Relaxed point defects in Sb8Se9S3 (P-1)

Each is one defect in a periodic cell, named by the atoms that it adds and removes. Nearby atoms may have rearranged, and its site needn't be the most stable one. Unless it was free, the lattice is the bulk crystal's, which may come from another functional.

One interstitial Co atom (CoS12Sb32Se36, charge +4, atomic moments summing to 0.7 μB), relaxed in HSE06:
81
Lattice="3.9864 -0.0752 11.9269 7.8904 11.5431 -0.0121 -7.9058 11.5371 0.0012" pbc="T T T"
Sb 2.905 9.712 0.241
Sb -4.997 9.522 0.276
Sb -0.942 9.514 0.303
Sb -0.966 21.229 0.272
S 2.904 16.051 0.635
Se -0.959 4.337 0.714
S 3.132 4.154 0.93
Se -1.146 15.644 0.923
S -6.889 10.803 1.365
S 0.941 10.81 1.362
Se 4.915 10.997 1.439
Se -2.968 10.803 1.474
Sb -3.032 6.064 1.688
Sb 1.09 17.713 1.737
Sb 0.904 6.187 1.808
Sb 4.905 6.849 1.797
Se -0.996 7.972 2.425
Se 2.935 19.539 2.429
Se 2.898 8.24 2.532
Co -3.024 16.05 2.482
Se -0.962 19.757 2.499
Se 1.026 2.092 3.286
Se 0.935 13.593 3.302
Se -2.957 13.782 3.426
Se 4.923 13.785 3.385
Sb 3.023 11.987 4.137
Se 3.21 5.044 4.225
Sb -4.989 11.846 4.179
Sb 6.85 11.95 4.186
Se -1.296 16.625 4.151
Sb -0.95 11.686 4.271
Se -0.975 5.083 4.401
Se 2.901 16.632 4.42
Se 1 10.045 5.286
Se 0.957 21.629 5.274
Sb 0.876 3.481 5.449
S -2.962 10.092 5.376
S 4.952 10.335 5.381
Sb 1.015 15.054 5.406
Sb 4.92 15.3 5.534
Sb -2.95 15.285 5.631
Sb -0.997 7.672 6.288
Sb 3.037 7.712 6.343
S 7.026 13.176 6.3
Sb 2.922 19.217 6.331
Sb 6.872 7.709 6.357
S -0.985 12.797 6.43
Se 2.839 13.192 6.432
Se 2.967 1.418 6.496
Se 1.054 6.391 7.419
Se 4.944 6.32 7.528
Se 0.917 17.923 7.49
Se 4.908 17.918 7.508
Sb -2.939 11.078 7.59
Sb 0.844 11.162 7.604
Sb 8.955 11.17 7.604
Sb 4.934 11.059 7.68
Se -0.985 9.296 8.386
Se 2.984 9.381 8.377
Se 6.864 9.355 8.402
Se 2.919 20.913 8.394
Se 1.024 3.53 9.515
Se 5.11 3.534 9.643
Se 0.999 14.915 9.564
Se 4.885 15.059 9.635
Sb 3.022 5.3 10.267
Sb 6.982 16.942 10.295
Se -0.98 12.037 10.418
Se 6.926 12.134 10.402
S 3.005 0.69 10.538
Sb 2.902 16.649 10.471
Sb 7.095 5.128 10.641
S 3.003 12.122 10.552
Se 4.856 18.676 11.321
S 1.019 6.996 11.378
Se 5.098 7.089 11.359
S 0.992 18.74 11.399
Sb 4.974 1.807 11.647
Sb 4.886 13.331 11.643
Sb 8.956 13.451 11.59
Sb 1.057 13.246 11.7

One interstitial Co atom (CoS12Sb32Se36, charge +3), relaxed in HSE06:
81
Lattice="3.9864 -0.0752 11.9269 7.8904 11.5431 -0.0121 -7.9058 11.5371 0.0012" pbc="T T T"
Sb -4.982 9.503 0.323
Sb -0.958 9.506 0.348
Sb 2.894 9.674 0.285
Sb -0.96 21.192 0.311
Se -0.96 4.328 0.719
S 2.901 16.046 0.656
S 3.126 4.231 0.845
Se -1.152 15.694 0.853
S -6.884 10.79 1.394
S 0.935 10.796 1.403
Se -2.972 10.817 1.505
Se 4.91 10.986 1.459
Sb -3.011 6.121 1.73
Sb 1.105 17.691 1.747
Sb 0.906 6.165 1.793
Sb 4.904 6.86 1.786
Co -3.03 16.066 2.431
Se -0.999 7.968 2.482
Se 2.942 19.534 2.489
Se -0.965 19.746 2.54
Se 2.891 8.222 2.565
Se 1.027 2.093 3.285
Se 0.94 13.585 3.315
Se -2.954 13.764 3.412
Se 4.926 13.784 3.4
Sb -4.967 11.856 4.14
Sb 3.033 11.976 4.135
Se -1.307 16.618 4.108
Se 3.203 5.045 4.191
Sb 6.854 11.938 4.182
Sb -0.957 11.662 4.258
Se -0.978 5.07 4.418
Se 2.91 16.614 4.445
Se 1.007 10.043 5.299
Se 0.953 21.618 5.273
S -2.957 10.09 5.369
S 4.957 10.336 5.399
Sb 1.034 15.03 5.43
Sb 0.877 3.47 5.458
Sb -2.954 15.299 5.592
Sb 4.931 15.298 5.553
Sb -0.99 7.68 6.285
Sb 3.031 7.703 6.341
Sb 6.868 7.71 6.343
S 7.047 13.179 6.292
Sb 2.927 19.224 6.319
S -0.986 12.781 6.431
Se 2.827 13.185 6.434
Se 2.968 1.403 6.481
Se 1.049 6.393 7.424
Se 4.941 6.305 7.507
Se 0.919 17.926 7.464
Se 4.913 17.93 7.509
Sb -2.938 11.082 7.585
Sb 0.823 11.175 7.614
Sb 8.97 11.168 7.593
Sb 4.931 11.026 7.713
Se -0.994 9.291 8.387
Se 6.86 9.333 8.404
Se 2.984 9.361 8.385
Se 2.924 20.907 8.387
Se 1.017 3.528 9.532
Se 1.021 14.899 9.503
Se 5.064 3.527 9.621
Se 4.909 15.068 9.633
Sb 3.027 5.289 10.277
Sb 6.97 16.944 10.329
Se -0.992 12.024 10.404
Se 6.924 12.121 10.411
Sb 2.893 16.68 10.382
Sb 7.091 5.19 10.523
S 10.887 12.214 10.534
S 3.024 12.115 10.559
S 1.012 7.029 11.422
Se 5.044 7.116 11.382
Se 4.89 18.693 11.356
S 0.993 18.812 11.413
Sb 4.971 1.824 11.617
Sb 1.057 13.311 11.621
Sb 4.893 13.353 11.635
Sb 8.948 13.43 11.587

One interstitial Co atom (CoS12Sb32Se36, charge +2, atomic moments summing to 2.8 μB), loosely relaxed in HSE06:
81
Lattice="3.9864 -0.0752 11.9269 7.8904 11.5431 -0.0121 -7.9058 11.5371 0.0012" pbc="T T T"
Sb 2.991 9.715 0.23
Sb -4.884 9.528 0.321
Sb -0.855 9.564 0.317
Sb -0.858 21.198 0.301
S 3.008 16.068 0.626
Se -0.861 4.349 0.694
S 3.092 4.275 0.695
Se -0.828 15.728 0.661
S -6.787 10.822 1.37
S 1.044 10.832 1.357
Se 4.987 10.992 1.438
Se -2.863 10.877 1.478
Sb -2.872 6.165 1.714
Sb 1.237 17.71 1.696
Sb 1.06 6.216 1.758
Sb 5.015 6.799 1.762
Co -2.849 15.705 2.134
Se -0.896 8 2.44
Se 2.988 8.217 2.507
Se 3.06 19.565 2.477
Se -0.881 19.753 2.512
Se 0.833 2.086 3.445
Se 0.85 13.607 3.365
Se -3.079 13.664 3.51
Se 4.838 13.717 3.455
Sb -5.213 11.835 4.192
Sb 2.848 11.967 4.168
Sb -1.132 11.646 4.338
Sb 6.648 11.805 4.279
Se -1.235 16.569 4.276
Se -1.075 5.087 4.408
Se 2.845 16.607 4.438
Se 2.886 5.056 4.463
Se 0.886 9.997 5.337
Se 0.864 21.545 5.311
S -3.044 10.095 5.423
S 4.806 10.18 5.405
Sb 0.842 15.155 5.434
Sb 0.874 3.682 5.529
Sb -3.083 15.233 5.632
Sb 4.834 15.274 5.576
Sb 6.782 7.718 6.349
Sb -1.101 7.698 6.354
Sb 2.888 7.715 6.405
Sb 2.848 19.251 6.369
Se 2.852 1.408 6.505
S -1.085 12.809 6.466
S 6.798 12.854 6.471
Se 2.8 13.051 6.5
Se 4.855 6.328 7.527
Se 0.901 6.364 7.491
Se 0.843 17.901 7.455
Se 4.812 17.888 7.521
Sb -3.078 11.114 7.632
Sb 8.723 11.14 7.633
Sb 4.832 11.181 7.614
Sb 0.806 11.108 7.664
Se -1.105 9.297 8.442
Se 6.768 9.344 8.401
Se 2.873 9.372 8.428
Se 2.841 20.898 8.427
Se 1.125 3.537 9.528
Se 1.139 14.955 9.474
Se 5.083 15.056 9.511
Se 5.134 3.529 9.561
Sb 3.167 5.296 10.248
Sb 3.107 16.724 10.223
Sb 7.171 16.975 10.301
Se -0.888 12.089 10.39
Se 7.063 12.117 10.374
Sb -0.702 16.791 10.406
S 3.113 12.156 10.519
S 3.106 0.697 10.557
Se 5.132 7.147 11.333
Se 5.012 18.748 11.322
S 1.118 7.056 11.395
S 1.11 18.758 11.369
Sb 5.065 1.911 11.625
Sb 1.154 13.318 11.557
Sb 4.991 13.445 11.574
Sb 9.05 13.42 11.588

One interstitial Co atom (CoS12Sb32Se36, charge +1, atomic moments summing to 2 μB), relaxed in HSE06:
81
Lattice="3.9864 -0.0752 11.9269 7.8904 11.5431 -0.0121 -7.9058 11.5371 0.0012" pbc="T T T"
Sb 2.904 9.635 0.283
Sb -0.953 21.172 0.334
Sb -4.938 9.64 0.406
Sb -0.985 9.635 0.391
S 2.972 4.566 0.541
S 2.987 15.997 0.513
Se -0.992 4.342 0.588
Se -0.994 15.911 0.617
S 0.972 10.877 1.338
S -6.904 10.881 1.363
Se 4.934 10.955 1.485
Sb -3.026 6.123 1.606
Se -2.971 11.049 1.578
Sb -3.065 17.696 1.599
Sb 0.988 6.36 1.672
Sb 0.97 17.872 1.686
Se -1.045 8.043 2.449
Se 2.954 8.081 2.411
Se -1.002 19.582 2.396
Se 2.975 19.597 2.477
Se 0.985 2.106 3.542
Se 0.98 13.634 3.53
Se 4.976 13.643 3.53
Se -2.947 13.942 3.839
Se 2.638 5.34 4.313
Sb 6.848 11.755 4.31
Sb -0.971 11.893 4.346
Sb 3.012 11.88 4.251
Sb -4.921 12.04 4.305
Se -0.648 16.87 4.277
Se -1.052 5.078 4.366
Se 3.045 16.58 4.397
Co 4.958 4.87 4.823
Se 0.912 10.068 5.372
S 4.943 10.125 5.393
Se 1.076 21.573 5.372
Sb 0.938 3.854 5.555
S -2.948 10.025 5.562
Sb 4.96 15.273 5.607
Sb 1.027 15.391 5.555
Sb 7.007 7.71 6.127
Sb 2.884 7.672 6.155
Sb -1.03 7.704 6.284
Sb 3.018 19.268 6.288
Sb -2.828 14.447 6.482
S 6.923 12.722 6.554
S -0.927 12.828 6.621
Se 2.949 12.9 6.615
Se 2.908 1.425 6.732
Se 4.939 6.268 7.059
Se 0.984 6.383 7.449
Se 1.002 17.938 7.425
Se 4.942 17.86 7.45
Sb 4.967 11.174 7.601
Sb -2.953 10.801 7.841
Sb 1.113 10.898 7.813
Sb 8.715 10.924 7.773
Se 3.029 9.213 8.414
Se 6.846 9.174 8.394
Se -0.954 9.121 8.511
Se 2.935 20.698 8.502
Se 1.038 3.527 9.415
Se 1.017 15.107 9.446
Se 5.015 3.562 9.542
Se 4.98 15.094 9.459
Sb 2.944 5.337 10.188
Sb 7.067 5.481 10.248
Sb 3.025 16.848 10.183
Sb 7 16.955 10.25
Se -0.934 12.147 10.367
Se 6.942 12.171 10.355
S 3.018 0.705 10.522
S 2.965 12.27 10.507
Se 4.941 7.334 11.229
Se 5.006 18.817 11.235
S 1.027 7.068 11.324
S 1.011 18.657 11.329
Sb 4.925 13.496 11.52
Sb 8.966 13.537 11.532
Sb 4.952 1.877 11.567
Sb 1.047 13.499 11.553

One interstitial Co atom (CoS12Sb32Se36, atomic moments summing to 2.7 μB), relaxed in HSE06:
81
Lattice="3.9864 -0.0752 11.9269 7.8904 11.5431 -0.0121 -7.9058 11.5371 0.0012" pbc="T T T"
Sb -4.966 9.516 0.336
Sb -0.972 9.516 0.346
Sb 2.94 9.473 0.281
Sb -0.942 21.044 0.302
S 3 4.385 0.523
Se -0.988 4.247 0.626
Se -1.006 15.81 0.634
S 3.004 15.965 0.575
S -6.909 10.77 1.329
S 0.985 10.792 1.292
Se 4.941 10.841 1.431
Se -2.959 10.866 1.513
Sb -3.041 17.6 1.586
Sb -3.046 6.032 1.657
Sb 0.967 6.229 1.73
Sb 0.979 17.778 1.731
Se -0.982 7.962 2.437
Se 2.943 7.996 2.44
Se -1.016 19.497 2.395
Se 2.957 19.518 2.463
Se 1.101 2.114 3.43
Se 4.988 13.663 3.356
Se 0.994 13.649 3.485
Se -2.865 13.653 3.486
Sb 6.925 11.896 4.127
Sb 3.076 11.951 4.145
Sb -0.938 11.813 4.248
Sb -4.828 11.874 4.22
Se -1.036 16.676 4.308
Se -0.779 5.133 4.429
Se 3.115 5.092 4.359
Se 2.912 16.616 4.486
S 5.006 10.172 5.349
Co 5.821 14.806 5.314
Se 1.044 9.93 5.35
S -2.912 10.083 5.417
Se 1.024 21.532 5.355
Sb 1.136 3.802 5.491
Sb 0.902 15.405 5.527
Sb -2.9 15.302 5.554
Sb -0.823 7.761 6.231
Sb 3.087 7.764 6.341
Sb 6.903 7.768 6.3
S 6.899 12.973 6.316
Sb 2.915 19.416 6.302
S -0.937 12.758 6.501
Se 2.925 12.905 6.522
Se 3.059 1.398 6.553
Sb 3.978 15.773 6.807
Se 1.118 6.414 7.448
Se 0.968 17.944 7.399
Se 5 6.347 7.503
Sb 4.99 11.187 7.548
Sb -2.811 11.193 7.573
Se 4.952 18.124 7.594
Sb 1.015 11.045 7.668
Sb 8.953 11.04 7.695
Se -0.94 9.24 8.402
Se 6.925 9.311 8.402
Se 3.092 9.359 8.422
Se 2.95 20.89 8.455
Se 1.031 3.441 9.45
Se 1.044 14.974 9.429
Se 5.005 3.467 9.455
Se 5.042 15.007 9.583
Sb 3.018 5.179 10.186
Sb 3.018 16.702 10.172
Sb 7.033 5.355 10.262
Sb 7.07 16.898 10.29
Se -0.939 12.078 10.38
Se 6.942 12.081 10.362
S 2.997 12.172 10.524
S 10.89 12.18 10.504
Se 4.981 7.144 11.27
S 0.989 18.576 11.32
Se 4.987 18.691 11.289
S 1.04 6.999 11.394
Sb 4.947 1.875 11.523
Sb 4.938 13.254 11.63
Sb 8.963 13.402 11.563
Sb 1.053 13.453 11.559

One interstitial Co atom (CoS12Sb32Se36, charge -1, atomic moments summing to 1.9 μB), relaxed in HSE06:
81
Lattice="3.9864 -0.0752 11.9269 7.8904 11.5431 -0.0121 -7.9058 11.5371 0.0012" pbc="T T T"
Sb -4.968 9.502 0.322
Sb -0.966 9.546 0.339
Sb 2.936 9.474 0.296
Sb -0.943 21.053 0.291
S 3.001 4.403 0.518
Se -0.988 4.266 0.627
Se -1.007 15.803 0.59
S 3.004 15.956 0.566
S -6.912 10.774 1.308
S 0.99 10.789 1.307
Se 4.948 10.852 1.428
Se -2.959 10.866 1.511
Sb -3.057 6.011 1.645
Sb -3.079 17.584 1.599
Sb 0.95 17.789 1.723
Sb 0.93 6.23 1.752
Se -0.997 7.97 2.423
Se 2.953 7.985 2.448
Se -1.024 19.509 2.391
Se 2.941 19.52 2.45
Se 0.997 2.128 3.462
Se -2.884 13.658 3.473
Se 1.031 13.679 3.518
Se 5.032 13.747 3.464
Sb 6.889 11.929 4.106
Sb 3.075 12.042 4.127
Sb -4.828 11.908 4.241
Se 3.105 5.088 4.347
Sb -0.918 11.8 4.266
Se -1.005 16.645 4.308
Se -0.847 5.213 4.387
Se 2.933 16.65 4.446
Se 1.038 9.959 5.327
S 4.992 10.01 5.42
S -2.927 10.15 5.378
Se 1.035 21.48 5.365
Sb 0.98 3.873 5.508
Co 6.102 14.702 5.512
Sb -2.917 15.314 5.539
Sb 0.97 15.484 5.605
Sb -0.863 7.685 6.197
Sb 3.058 7.774 6.329
Sb 6.888 7.819 6.278
Sb 2.915 19.421 6.291
S 6.907 12.772 6.415
S -0.935 12.775 6.495
Se 2.972 12.886 6.55
Se 3.006 1.426 6.564
Sb 4.129 15.746 6.681
Se 1.059 6.39 7.448
Se 0.992 17.942 7.379
Se 4.976 6.357 7.466
Sb 4.984 11.129 7.559
Sb -2.802 11.202 7.573
Se 4.977 18.082 7.564
Sb 1.023 11.027 7.663
Sb 8.951 11.028 7.691
Se -0.97 9.258 8.364
Se 3.016 9.304 8.448
Se 6.95 9.267 8.439
Se 3.002 20.875 8.449
Se 1.041 14.97 9.405
Se 1.047 3.44 9.455
Se 5.003 3.474 9.458
Se 5.041 14.989 9.562
Sb 3.027 16.663 10.1
Sb 3.032 5.175 10.172
Sb 7.041 5.415 10.272
Sb 7.082 16.908 10.285
Se -0.942 12.094 10.359
Se 6.95 12.09 10.362
S 2.999 12.181 10.546
S 10.888 12.176 10.497
Se 4.985 7.151 11.278
S 0.983 18.57 11.328
Se 4.992 18.698 11.28
S 1.018 7.006 11.386
Sb 4.951 1.86 11.512
Sb 4.941 13.309 11.623
Sb 8.961 13.392 11.575
Sb 1.054 13.472 11.557
